Relaxed structures: Cmcm MgTi2O5(001) on F-43m AlSb(110)

6 cells of MgTi2O5(001) on 4 of AlSb(110), with [100] along [1-1-2]; the film is strained by +2.2% and −3.2% in the plane and +0.4% along its normal. The learned potential PET-MAD placed the film on the substrate, for up to three pairs of terminations. DFT then relaxed up to 6 Å on each side of the interface, with the rest of the substrate held and the rest of the film rigid, and the same atoms of each slab alone.

The strained slab of Cmcm MgTi2O5(001) alone (24 Mg, 120 O and 48 Ti atoms), relaxed in r2SCAN+rVV10:
192
Lattice="4.3594 6.1652 0 -13.0783 6.1652 0 0 0 32" pbc="T T F"
O 0.29 3.226 6.731
O -4.796 4.253 6.731
O -9.882 5.281 6.731
O 2.469 6.309 6.731
O -2.616 7.337 6.731
O -7.702 8.364 6.731
O -1.9 4.639 7.249
O -6.986 5.667 7.249
O -12.072 6.694 7.249
O 0.28 7.722 7.249
O -4.806 8.75 7.25
O -9.892 9.777 7.249
Ti -3.41 3.393 7.38
Ti -8.496 4.421 7.38
Ti -1.23 6.475 7.38
Ti -6.316 7.503 7.38
Ti -11.402 8.53 7.38
Ti -9.222 11.614 7.38
Ti -0.518 3.691 8.411
Ti -5.604 4.719 8.411
Ti -10.689 5.746 8.411
Ti 1.662 6.774 8.411
Ti -3.424 7.802 8.411
Ti -8.51 8.829 8.411
O -1.924 2.381 8.493
O -7.01 3.408 8.493
O 0.256 5.463 8.493
O -4.83 6.491 8.493
O -9.916 7.518 8.493
O -7.736 10.601 8.493
O 1.011 2.768 9.024
O -4.074 3.796 9.024
O -9.161 4.823 9.024
O 3.191 5.851 9.024
O -1.895 6.878 9.024
O -6.981 7.906 9.024
O -1.107 4.1 10.336
O -6.193 5.128 10.336
O -11.279 6.155 10.336
O 1.072 7.183 10.336
O -4.014 8.21 10.336
O -9.1 9.238 10.336
Mg -2.821 2.998 10.379
Mg -7.906 4.026 10.379
Mg -0.641 6.081 10.379
Mg -5.727 7.108 10.379
Mg -10.813 8.136 10.379
Mg -8.633 11.218 10.379
O 0.994 2.688 11.709
O -4.092 3.716 11.709
O -9.178 4.743 11.709
O 3.173 5.771 11.709
O -1.913 6.798 11.709
O -6.999 7.826 11.709
O -1.929 2.373 12.212
O -7.015 3.4 12.212
Ti -0.442 3.657 12.171
Ti -5.528 4.685 12.171
O 0.251 5.455 12.212
Ti -10.614 5.712 12.171
O -4.835 6.483 12.212
Ti 1.738 6.74 12.171
O -9.921 7.51 12.212
Ti -3.348 7.767 12.171
Ti -8.434 8.795 12.171
O -7.742 10.593 12.212
Ti -3.358 3.307 13.518
Ti -8.444 4.335 13.518
O -1.87 4.59 13.476
O -6.956 5.618 13.476
Ti -1.178 6.39 13.518
O -12.042 6.645 13.476
Ti -6.264 7.417 13.518
O 0.309 7.673 13.476
Ti -11.35 8.445 13.518
O -4.777 8.7 13.476
O -9.863 9.728 13.476
Ti -9.171 11.527 13.518
O 0.292 3.248 13.982
O -4.794 4.276 13.982
O -9.88 5.303 13.982
O 2.472 6.331 13.982
O -2.614 7.359 13.982
O -7.7 8.386 13.982
O -2.685 2.869 15.348
O -7.771 3.897 15.348
Mg -0.951 3.959 15.348
Mg -6.037 4.986 15.348
Mg -11.123 6.014 15.348
O -0.506 5.952 15.348
O -5.592 6.98 15.348
Mg 1.228 7.041 15.348
O -10.678 8.007 15.348
Mg -3.858 8.069 15.348
Mg -8.944 9.096 15.348
O -8.498 11.09 15.348
O 0.291 3.247 16.715
O -4.795 4.275 16.715
O -9.881 5.302 16.715
O 2.471 6.33 16.715
O -2.615 7.357 16.715
O -7.701 8.385 16.715
Ti -3.359 3.308 17.18
Ti -8.445 4.336 17.18
O -1.87 4.591 17.22
O -6.956 5.618 17.22
Ti -1.179 6.391 17.18
O -12.042 6.646 17.22
Ti -6.265 7.419 17.18
O 0.309 7.673 17.22
Ti -11.351 8.446 17.18
O -4.777 8.701 17.22
O -9.863 9.728 17.22
Ti -9.171 11.529 17.18
O -1.93 2.373 18.485
O -7.016 3.4 18.485
Ti -0.442 3.659 18.526
Ti -5.528 4.686 18.526
O 0.25 5.455 18.485
Ti -10.614 5.714 18.526
O -4.836 6.483 18.485
Ti 1.738 6.741 18.526
O -9.922 7.51 18.485
Ti -3.348 7.769 18.526
Ti -8.434 8.796 18.526
O -7.742 10.593 18.485
O 0.996 2.692 18.988
O -4.091 3.719 18.988
O -9.177 4.747 18.988
O 3.175 5.774 18.988
O -1.911 6.802 18.988
O -6.997 7.829 18.988
Mg -2.851 3.005 20.355
Mg -7.937 4.032 20.355
O -1.119 4.094 20.355
O -6.205 5.122 20.355
O -11.291 6.149 20.355
Mg -0.671 6.087 20.355
Mg -5.757 7.115 20.355
O 1.061 7.177 20.355
Mg -10.843 8.142 20.355
O -4.025 8.204 20.355
O -9.111 9.232 20.355
Mg -8.664 11.225 20.355
O 1.016 2.729 21.719
O -4.07 3.756 21.719
O -9.156 4.784 21.719
O 3.196 5.811 21.719
O -1.89 6.839 21.719
O -6.976 7.866 21.719
O -1.914 2.355 22.228
O -7 3.383 22.228
Ti -0.431 3.631 22.165
Ti -5.517 4.658 22.165
O 0.265 5.438 22.228
Ti -10.603 5.686 22.165
O -4.821 6.465 22.228
Ti 1.749 6.713 22.165
O -9.907 7.493 22.228
Ti -3.337 7.741 22.165
Ti -8.423 8.768 22.165
O -7.727 10.576 22.228
O -1.889 4.614 23.425
O -6.975 5.642 23.425
O -12.061 6.669 23.425
O 0.291 7.697 23.425
O -4.795 8.724 23.425
O -9.881 9.752 23.425
Ti -3.323 3.315 23.568
Ti -8.409 4.343 23.568
Ti -1.144 6.398 23.568
Ti -6.23 7.425 23.568
Ti -11.316 8.453 23.568
Ti -9.136 11.535 23.568
O 0.279 3.199 24.044
O -4.807 4.227 24.044
O -9.893 5.254 24.044
O 2.458 6.282 24.044
O -2.628 7.309 24.044
O -7.714 8.337 24.044
Mg -1.044 4.027 25.161
Mg -6.13 5.055 25.161
Mg -11.216 6.082 25.161
Mg 1.135 7.11 25.161
Mg -3.951 8.137 25.161
Mg -9.037 9.165 25.161
O -2.596 2.813 25.276
O -7.682 3.841 25.276
O -0.416 5.896 25.276
O -5.502 6.923 25.276
O -10.588 7.951 25.276
O -8.408 11.034 25.276

The interface (44 Al, 24 Mg, 120 O, 44 Sb and 48 Ti atoms), relaxed in r2SCAN+rVV10:
280
Lattice="4.3594 6.1652 0 -13.0783 6.1652 0 0 0 56" pbc="T T F"
Sb -2.184 1.735 6.529
Sb -10.903 7.9 6.529
Sb -6.543 7.9 6.529
Sb -2.184 7.9 6.529
Al -0.007 0.486 7.339
Al -8.726 6.652 7.339
Al -4.366 6.652 7.339
Al -0.007 6.652 7.339
Al -2.177 3.056 8.857
Al -10.896 9.221 8.857
Al -6.537 9.221 8.857
Al -2.177 9.221 8.857
Sb -8.717 4.606 8.995
Sb -4.357 4.606 8.995
Sb 0.002 4.606 8.995
Sb -8.717 10.772 8.995
Sb -2.178 1.571 11.11
Sb -10.897 7.736 11.11
Sb -6.538 7.736 11.11
Sb -2.178 7.736 11.11
Al -0.001 0.02 11.155
Al -8.72 6.186 11.155
Al -4.36 6.186 11.155
Al -0.001 6.186 11.155
Al -6.539 3.083 13.312
Al -2.18 3.083 13.312
Al 2.18 3.083 13.312
Sb -8.719 4.624 13.312
Sb -4.359 4.624 13.312
Sb 0 4.624 13.312
Al -6.539 9.248 13.312
Sb -8.719 10.789 13.312
Al 0 0 15.492
Sb -2.18 1.541 15.492
Al -8.719 6.165 15.492
Al -4.359 6.165 15.492
Al 0 6.165 15.492
Sb -10.899 7.706 15.492
Sb -6.539 7.707 15.492
Sb -2.18 7.707 15.492
Al -6.539 3.083 17.672
Al -2.18 3.083 17.672
Al 2.18 3.083 17.672
Sb -8.719 4.624 17.672
Sb -4.359 4.624 17.672
Sb 0 4.624 17.672
Al -6.539 9.248 17.672
Sb -8.719 10.789 17.672
Al 0 0 19.851
Sb -2.18 1.541 19.851
Al -8.719 6.165 19.851
Al -4.359 6.165 19.851
Al 0 6.165 19.851
Sb -10.899 7.706 19.851
Sb -6.539 7.707 19.851
Sb -2.18 7.707 19.851
Al -6.539 3.083 22.031
Al -2.18 3.083 22.031
Al 2.18 3.083 22.031
Sb -8.719 4.624 22.031
Sb -4.359 4.624 22.031
Sb 0 4.624 22.031
Al -6.539 9.248 22.031
Sb -8.719 10.789 22.031
Sb -10.841 7.624 24.135
Al 0.004 0.006 24.17
Sb -2.204 1.5 24.151
Sb -6.499 7.711 24.184
Sb -2.213 7.736 24.227
Al -8.639 6.112 24.282
Al -4.352 6.12 24.294
Al -0.055 6.157 24.259
Al 2.135 3.059 26.209
Al -2.231 3.058 26.274
Al -6.425 9.34 26.274
Sb -8.72 10.716 26.305
Sb -0.004 4.547 26.426
Al -2.164 9.215 26.454
Sb -4.384 4.598 26.566
Sb -8.66 4.72 26.611
Al -0.096 0.479 27.866
Sb -1.944 7.199 28.17
Sb -6.369 7.827 28.37
Sb -2.359 1.655 28.522
Sb -11.044 7.977 28.526
Al -8.728 6.644 28.623
Al 0.293 5.794 28.829
Al -4.317 6.251 28.779
O 0.799 5.053 30.431
O -8.817 6.543 30.402
O -4.16 5.843 30.549
Mg 0.561 2.995 30.765
Mg -4.601 3.921 30.88
Mg -9.748 4.921 30.922
Mg 2.591 6.101 30.86
Mg -2.486 7.148 30.863
Mg -7.521 8.08 30.855
O -1.87 9.039 31.003
O -7.035 10.043 30.952
O -0.943 1.739 31.117
O -3.302 3.238 32.126
O -1.257 6.275 32.113
O -6.274 7.306 32.14
O -11.282 8.446 32.147
O -9.292 11.334 32.111
O -8.5 4.166 32.179
Ti -7.737 10.488 32.546
Ti -1.809 2.288 32.59
Ti -6.945 3.317 32.596
O -10.611 5.687 32.646
O 1.698 6.648 32.633
O -8.448 8.618 32.642
O -0.346 3.648 32.693
O -5.478 4.633 32.706
Ti 0.215 5.465 32.672
Ti -4.851 6.401 32.672
O -3.362 7.635 32.672
Ti -9.964 7.444 32.815
O -0.474 1.36 33.925
O -1.226 8.54 33.916
O -6.345 9.564 33.909
Ti 0.945 2.7 33.973
Ti -4.053 3.619 33.972
O 1.698 4.449 33.98
Ti -9.165 4.631 33.986
O -3.375 5.438 33.964
Ti 3.182 5.699 33.967
O -8.475 6.455 33.974
Ti -1.977 6.756 33.98
Ti -7.029 7.763 33.974
O -0.441 5.872 34.41
O -5.526 6.852 34.42
O -8.454 10.983 34.434
O -2.624 2.717 34.456
O -7.728 3.76 34.483
O -10.645 7.87 34.472
Mg -1.411 1.973 35.814
O 0.317 3.085 35.792
O -4.753 4.084 35.806
O -9.864 5.11 35.816
Mg 0.777 5.093 35.81
Mg -4.323 6.073 35.812
O 2.509 6.159 35.811
Mg -9.395 7.088 35.835
O -2.588 7.182 35.796
O -7.671 8.204 35.794
Mg -2.125 9.184 35.812
Mg -7.237 10.212 35.794
O -2.66 2.686 37.173
O -7.746 3.714 37.173
O -0.481 5.769 37.173
O -5.567 6.796 37.173
O -10.653 7.824 37.173
O -8.473 10.906 37.173
Ti 0.99 2.625 37.639
Ti -4.096 3.653 37.639
Ti -9.182 4.68 37.639
Ti 3.17 5.708 37.639
Ti -1.916 6.735 37.639
Ti -7.002 7.763 37.639
O -0.499 1.343 37.678
O 1.681 4.425 37.678
O -3.405 5.453 37.678
O -8.491 6.48 37.678
O -1.225 8.536 37.678
O -6.311 9.563 37.678
O -0.439 3.561 38.943
O -5.525 4.588 38.943
O -10.611 5.616 38.943
O 1.74 6.643 38.943
O -3.346 7.671 38.943
O -8.432 8.698 38.943
Ti -1.927 2.275 38.984
Ti 0.253 5.358 38.984
Ti -4.833 6.385 38.984
Ti -9.919 7.412 38.984
Ti -2.654 9.468 38.984
Ti -7.74 10.495 38.984
O -3.364 3.242 39.446
O -8.45 4.269 39.446
O -1.185 6.325 39.446
O -6.271 7.352 39.446
O -11.357 8.38 39.446
O -9.177 11.462 39.446
O -1.25 1.839 40.813
Mg 0.482 2.929 40.813
Mg -4.604 3.956 40.813
O 0.93 4.922 40.813
Mg -9.69 4.984 40.813
O -4.156 5.949 40.813
Mg 2.662 6.011 40.813
O -9.242 6.977 40.813
Mg -2.424 7.039 40.813
Mg -7.51 8.066 40.813
O -1.976 9.032 40.813
O -7.063 10.059 40.813
O -3.362 3.245 42.18
O -8.449 4.273 42.18
O -1.183 6.328 42.18
O -6.269 7.355 42.18
O -11.355 8.383 42.18
O -9.175 11.466 42.18
Ti -1.927 2.276 42.643
Ti 0.252 5.359 42.643
Ti -4.834 6.386 42.643
Ti -9.92 7.414 42.643
Ti -2.654 9.469 42.643
Ti -7.74 10.497 42.643
O -0.44 3.561 42.683
O -5.526 4.588 42.683
O -10.612 5.616 42.683
O 1.74 6.644 42.683
O -3.346 7.671 42.683
O -8.432 8.699 42.683
O -0.499 1.343 43.948
O 1.681 4.426 43.948
O -3.405 5.453 43.948
O -8.491 6.481 43.948
O -1.225 8.536 43.948
O -6.311 9.563 43.948
Ti 0.989 2.627 43.989
Ti -4.097 3.654 43.989
Ti -9.183 4.681 43.989
Ti 3.169 5.709 43.989
Ti -1.917 6.737 43.989
Ti -7.003 7.764 43.989
O -2.661 2.685 44.453
O -7.747 3.713 44.453
O -0.482 5.768 44.453
O -5.568 6.795 44.453
O -10.654 7.823 44.453
O -8.474 10.905 44.453
Mg -1.391 1.973 45.784
O 0.324 3.071 45.832
O -4.762 4.099 45.832
O -9.848 5.126 45.832
Mg 0.789 5.055 45.784
Mg -4.297 6.083 45.784
O 2.504 6.154 45.832
Mg -9.383 7.11 45.784
O -2.582 7.181 45.832
O -7.668 8.209 45.832
Mg -2.118 9.165 45.784
Mg -7.204 10.193 45.784
O -2.639 2.762 47.147
O -7.725 3.789 47.147
O -0.459 5.845 47.147
O -5.545 6.872 47.147
O -10.631 7.9 47.147
O -8.452 10.982 47.147
O -0.495 1.353 47.683
O 1.684 4.435 47.683
O -3.402 5.463 47.683
O -8.488 6.49 47.683
O -1.222 8.545 47.683
O -6.308 9.573 47.683
Ti 0.916 2.661 47.758
Ti -4.17 3.688 47.758
Ti -9.256 4.716 47.758
Ti 3.096 5.744 47.758
Ti -1.99 6.771 47.758
Ti -7.076 7.799 47.758
Ti -1.969 2.357 48.79
Ti -7.055 3.385 48.79
Ti 0.21 5.44 48.79
Ti -4.876 6.468 48.79
Ti -9.962 7.495 48.79
Ti -7.782 10.578 48.79
O -0.46 3.604 48.938
O -5.546 4.632 48.938
O -10.632 5.66 48.938
O 1.72 6.687 48.938
O -3.366 7.715 48.938
O -8.452 8.742 48.938
O -3.359 3.222 49.437
O -8.445 4.25 49.437
O -1.179 6.305 49.437
O -6.265 7.332 49.437
O -11.351 8.36 49.437
O -9.172 11.443 49.437

The strained slab of Cmcm MgTi2O5(001) alone (24 Mg, 120 O and 48 Ti atoms), relaxed in r2SCAN+rVV10:
192
Lattice="4.3594 6.1652 0 -13.0783 6.1652 0 0 0 32" pbc="T T F"
O -1.169 1.795 6.733
O 1.011 4.877 6.733
O -4.075 5.905 6.733
O -9.161 6.933 6.733
O -1.896 8.987 6.733
O -6.982 10.015 6.733
Mg 0.385 3.007 6.838
Mg -4.701 4.034 6.837
Mg -9.787 5.062 6.838
Mg 2.565 6.089 6.838
Mg -2.521 7.117 6.838
Mg -7.607 8.145 6.837
O -3.38 3.204 7.955
O -8.466 4.231 7.955
O -1.2 6.287 7.955
O -6.286 7.314 7.955
O -11.372 8.341 7.956
O -9.192 11.424 7.955
Ti -1.895 2.299 8.438
Ti -6.982 3.326 8.437
Ti 0.284 5.381 8.438
Ti -4.802 6.408 8.437
Ti -9.888 7.436 8.438
Ti -7.709 10.519 8.437
O -0.457 3.593 8.575
O -5.543 4.62 8.575
O -10.629 5.648 8.575
O 1.723 6.675 8.575
O -3.363 7.703 8.575
O -8.449 8.731 8.575
O -0.485 1.338 9.772
Ti 0.994 2.613 9.838
Ti -4.093 3.641 9.838
O 1.694 4.421 9.772
Ti -9.179 4.668 9.838
O -3.392 5.448 9.772
Ti 3.173 5.696 9.839
O -8.478 6.476 9.772
Ti -1.913 6.723 9.838
Ti -6.999 7.751 9.838
O -1.212 8.531 9.772
O -6.298 9.558 9.772
O -2.635 2.74 10.278
O -7.721 3.767 10.277
O -0.456 5.822 10.278
O -5.542 6.85 10.277
O -10.627 7.877 10.278
O -8.448 10.96 10.277
Mg -1.414 1.982 11.636
O 0.325 3.064 11.648
O -4.761 4.092 11.648
O -9.847 5.12 11.648
Mg 0.766 5.064 11.636
Mg -4.32 6.091 11.636
O 2.504 6.147 11.648
Mg -9.406 7.119 11.636
O -2.582 7.175 11.648
O -7.668 8.202 11.648
Mg -2.141 9.174 11.636
Mg -7.227 10.202 11.636
O -2.657 2.683 13.013
O -7.743 3.711 13.013
O -0.478 5.766 13.013
O -5.564 6.793 13.013
O -10.65 7.821 13.013
O -8.47 10.903 13.013
O -0.496 1.34 13.518
Ti 0.993 2.622 13.479
Ti -4.093 3.65 13.479
O 1.684 4.422 13.518
Ti -9.179 4.677 13.479
O -3.402 5.45 13.518
Ti 3.172 5.705 13.479
O -8.488 6.477 13.518
Ti -1.913 6.732 13.479
Ti -6.999 7.76 13.479
O -1.222 8.533 13.518
O -6.308 9.56 13.518
Ti -1.924 2.272 14.824
O -0.436 3.558 14.783
O -5.522 4.585 14.783
Ti 0.256 5.354 14.824
O -10.608 5.613 14.783
Ti -4.83 6.382 14.824
O 1.743 6.64 14.783
Ti -9.916 7.41 14.824
O -3.343 7.668 14.783
O -8.429 8.695 14.783
Ti -2.651 9.465 14.824
Ti -7.737 10.492 14.824
O -3.361 3.239 15.286
O -8.447 4.266 15.286
O -1.182 6.322 15.286
O -6.268 7.349 15.286
O -11.354 8.377 15.286
O -9.174 11.459 15.286
O -1.247 1.836 16.653
Mg 0.485 2.926 16.653
Mg -4.601 3.953 16.653
O 0.933 4.919 16.653
Mg -9.687 4.981 16.653
O -4.153 5.946 16.653
Mg 2.665 6.008 16.653
O -9.239 6.974 16.653
Mg -2.421 7.036 16.653
Mg -7.507 8.063 16.653
O -1.973 9.029 16.653
O -7.06 10.056 16.653
O -3.359 3.242 18.02
O -8.446 4.27 18.02
O -1.18 6.325 18.02
O -6.266 7.353 18.02
O -11.352 8.38 18.02
O -9.172 11.463 18.02
Ti -1.924 2.273 18.483
O -0.437 3.558 18.523
O -5.523 4.585 18.523
Ti 0.255 5.356 18.483
O -10.609 5.613 18.523
Ti -4.831 6.383 18.483
O 1.743 6.641 18.523
Ti -9.917 7.411 18.483
O -3.343 7.668 18.523
O -8.429 8.696 18.523
Ti -2.651 9.466 18.483
Ti -7.737 10.494 18.483
O -0.496 1.34 19.787
Ti 0.992 2.623 19.829
Ti -4.094 3.651 19.829
O 1.684 4.423 19.787
Ti -9.18 4.678 19.829
O -3.402 5.45 19.787
Ti 3.172 5.706 19.829
O -8.488 6.478 19.787
Ti -1.914 6.734 19.829
Ti -7 7.761 19.829
O -1.222 8.533 19.787
O -6.308 9.56 19.787
O -2.658 2.682 20.293
O -7.744 3.71 20.293
O -0.479 5.765 20.293
O -5.565 6.792 20.293
O -10.651 7.82 20.293
O -8.471 10.902 20.293
Mg -1.388 1.97 21.623
Mg 0.791 5.052 21.623
Mg -4.294 6.08 21.623
Mg -9.38 7.107 21.623
Mg -2.115 9.162 21.623
Mg -7.201 10.19 21.623
O 0.327 3.068 21.672
O -4.759 4.096 21.672
O -9.845 5.123 21.672
O 2.507 6.151 21.672
O -2.579 7.178 21.672
O -7.665 8.206 21.672
O -2.636 2.759 22.986
O -7.722 3.786 22.986
O -0.456 5.842 22.986
O -5.542 6.869 22.986
O -10.628 7.897 22.986
O -8.449 10.979 22.986
O -0.492 1.35 23.523
O 1.687 4.432 23.523
O -3.399 5.46 23.523
O -8.485 6.487 23.523
O -1.219 8.542 23.523
O -6.305 9.57 23.523
Ti 0.919 2.658 23.598
Ti -4.167 3.685 23.598
Ti -9.253 4.713 23.598
Ti 3.099 5.741 23.598
Ti -1.987 6.768 23.598
Ti -7.073 7.796 23.598
Ti -1.966 2.354 24.63
Ti -7.052 3.382 24.63
Ti 0.213 5.437 24.63
Ti -4.873 6.465 24.63
Ti -9.959 7.492 24.63
Ti -7.779 10.575 24.63
O -0.457 3.602 24.778
O -5.543 4.629 24.778
O -10.629 5.657 24.778
O 1.723 6.684 24.778
O -3.363 7.712 24.778
O -8.449 8.739 24.778
O -3.356 3.219 25.277
O -8.442 4.247 25.277
O -1.176 6.302 25.277
O -6.262 7.329 25.277
O -11.348 8.357 25.277
O -9.169 11.44 25.277
